Relaxed point defects in BiLa3O6 (Ia-3)

Each is one defect in a periodic cell, named by the atoms that it adds and removes. Nearby atoms may have rearranged, and its site needn't be the most stable one. Unless it was free, the lattice is the bulk crystal's, which may come from another functional.

O in place of one La atom (Bi8La23O49, charge -5), loosely relaxed in r2SCAN:
80
Lattice="0 0 -11.3137 0 11.3137 0 11.3137 0 0" pbc="T T T"
La 8.544 6.008 -11.273
La 2.875 11.005 -11.215
La 8.558 0.347 -11.056
La 5.73 2.98 -11.051
La 0.105 8.425 -10.95
O 9.579 9.62 -10.448
O 1.685 6.833 -10.097
O 6.818 7.206 -10.131
O 4.624 9.84 -10.081
O 6.691 1.342 -10.004
O 9.89 2.172 -9.97
O 7.41 4.319 -10.036
O 3.787 1.528 -9.94
O 1.442 3.79 -9.802
O 4.448 4.547 -9.767
O 10.06 6.737 -9.726
O 1.668 9.818 -9.661
O 8.171 11.112 -8.67
Bi 8.533 9.007 -8.594
La 0.366 5.632 -8.51
Bi 2.933 8.429 -8.521
La 5.578 11.301 -8.493
Bi 8.533 2.718 -8.382
Bi 2.979 2.878 -8.424
La 6.102 5.698 -8.448
O 9.86 4.333 -7.523
O 1.703 1.475 -7.342
O 4.362 6.775 -7.189
O 1.38 7.51 -7.151
O 9.917 9.299 -6.994
O 3.799 9.815 -7.003
O 6.744 9.958 -6.958
O 4.661 1.467 -6.876
O 6.868 4.042 -6.876
O 1.539 4.456 -6.796
O 7.237 6.912 -6.67
O 9.437 1.645 -6.596
La 0.051 2.764 -6.088
La 5.655 8.374 -5.86
La 8.52 10.989 -5.821
La 2.902 0.31 -5.738
La 8.517 5.293 -5.664
La 2.819 6 -5.645
La 0.025 8.53 -5.362
La 5.735 2.801 -5.28
O 10.272 4.132 -4.45
O 4.155 4.4 -4.491
O 7.227 1.198 -4.436
O 1.248 1.558 -4.385
O 9.524 7.157 -4.311
O 1.895 9.856 -4.301
O 10.137 10.232 -4.185
O 1.261 6.89 -4.095
O 4.294 7.393 -4.101
O 7.022 9.498 -4.091
O 4.212 1.35 -3.808
O 7.204 4.279 -3.797
Bi 2.805 2.824 -2.91
La 0.399 0.009 -2.823
La 6.075 0.005 -2.788
Bi 8.599 2.735 -2.844
La 5.37 5.655 -2.841
La 10.99 5.653 -2.85
Bi 8.589 8.541 -2.785
Bi 2.788 8.498 -2.744
O 7.176 7.049 -1.901
O 4.211 9.974 -1.829
O 10.144 1.155 -1.484
O 7.085 1.894 -1.526
O 4.326 3.874 -1.549
O 1.26 4.478 -1.534
O 1.893 1.476 -1.356
O 9.521 4.174 -1.383
O 10.188 7.236 -1.346
O 1.266 9.751 -1.299
O 4.152 6.893 -1.183
O 7.232 10.139 -1.14
La 5.72 8.503 -0.366
La 0.029 2.827 -0.287
La 2.876 5.281 0.001

O in place of one La atom (Bi8La23O49, charge -4, atomic moments summing to 0.9 μB), loosely relaxed in r2SCAN:
80
Lattice="0 0 -11.3137 0 11.3137 0 11.3137 0 0" pbc="T T T"
La 2.901 5.343 -11.285
La 8.556 6.026 -11.28
La 2.865 10.967 -11.288
La 8.481 0.278 -11.057
La 5.701 2.861 -10.889
La 0.064 8.522 -10.939
O 4.085 1.312 -10.056
O 9.749 9.872 -10.116
O 9.843 2.107 -10.034
O 1.274 4.065 -10.025
O 7.475 4.289 -9.985
O 1.833 7.054 -9.956
O 6.878 7.142 -9.994
O 6.982 10.1 -10.003
O 4.26 9.416 -9.868
O 4.39 4.479 -9.69
O 10.076 6.86 -9.727
O 1.499 9.961 -9.708
O 7.075 1.505 -9.335
Bi 8.475 8.842 -8.618
La 5.451 11.197 -8.565
Bi 8.538 2.876 -8.467
La 0.38 5.648 -8.494
Bi 2.74 8.598 -8.523
Bi 2.866 2.738 -8.36
La 6.032 5.685 -8.431
O 10.007 4.394 -7.369
O 1.546 1.351 -7.285
O 4.308 6.859 -7.254
O 7.072 10.098 -7.204
O 4.435 1.843 -7.025
O 7.013 3.906 -7.041
O 1.765 4.231 -6.907
O 1.181 7.172 -6.897
O 9.853 9.414 -6.927
O 4.105 10.03 -6.873
O 9.363 1.6 -6.84
O 7.275 6.941 -6.772
La 0.014 2.72 -6.077
La 5.702 8.475 -5.972
La 2.905 0.351 -5.661
La 8.548 5.324 -5.655
La 8.568 10.996 -5.686
La 2.861 5.996 -5.649
La 0.009 8.517 -5.379
La 5.751 2.846 -5.277
O 9.854 6.893 -4.487
O 1.647 10.047 -4.485
O 7.455 1.432 -4.285
O 1.317 1.749 -4.265
O 3.965 4.256 -4.347
O 4.461 7.319 -4.275
O 6.932 9.675 -4.287
O 10.101 3.854 -4.232
O 4.401 1.249 -3.972
O 7.004 4.515 -4.039
O 9.973 10.06 -3.927
O 1.522 7.021 -3.81
Bi 8.496 8.495 -2.858
La 6.126 0.036 -2.772
Bi 2.891 2.824 -2.805
La 5.358 5.703 -2.804
La 11.049 5.68 -2.834
Bi 2.936 8.498 -2.828
La 0.395 11.31 -2.843
Bi 8.603 2.824 -2.731
O 9.977 1.335 -1.781
O 1.47 4.372 -1.748
O 7.047 6.959 -1.671
O 4.48 10.17 -1.527
O 10.091 7.397 -1.431
O 1.355 9.593 -1.426
O 7.659 9.937 -1.442
O 4.482 3.992 -1.346
O 9.736 4.355 -1.256
O 3.876 7.097 -1.326
O 1.702 1.34 -1.234
O 6.962 1.637 -1.203
La 0.048 2.852 -0.314
La 5.869 8.634 -0.187
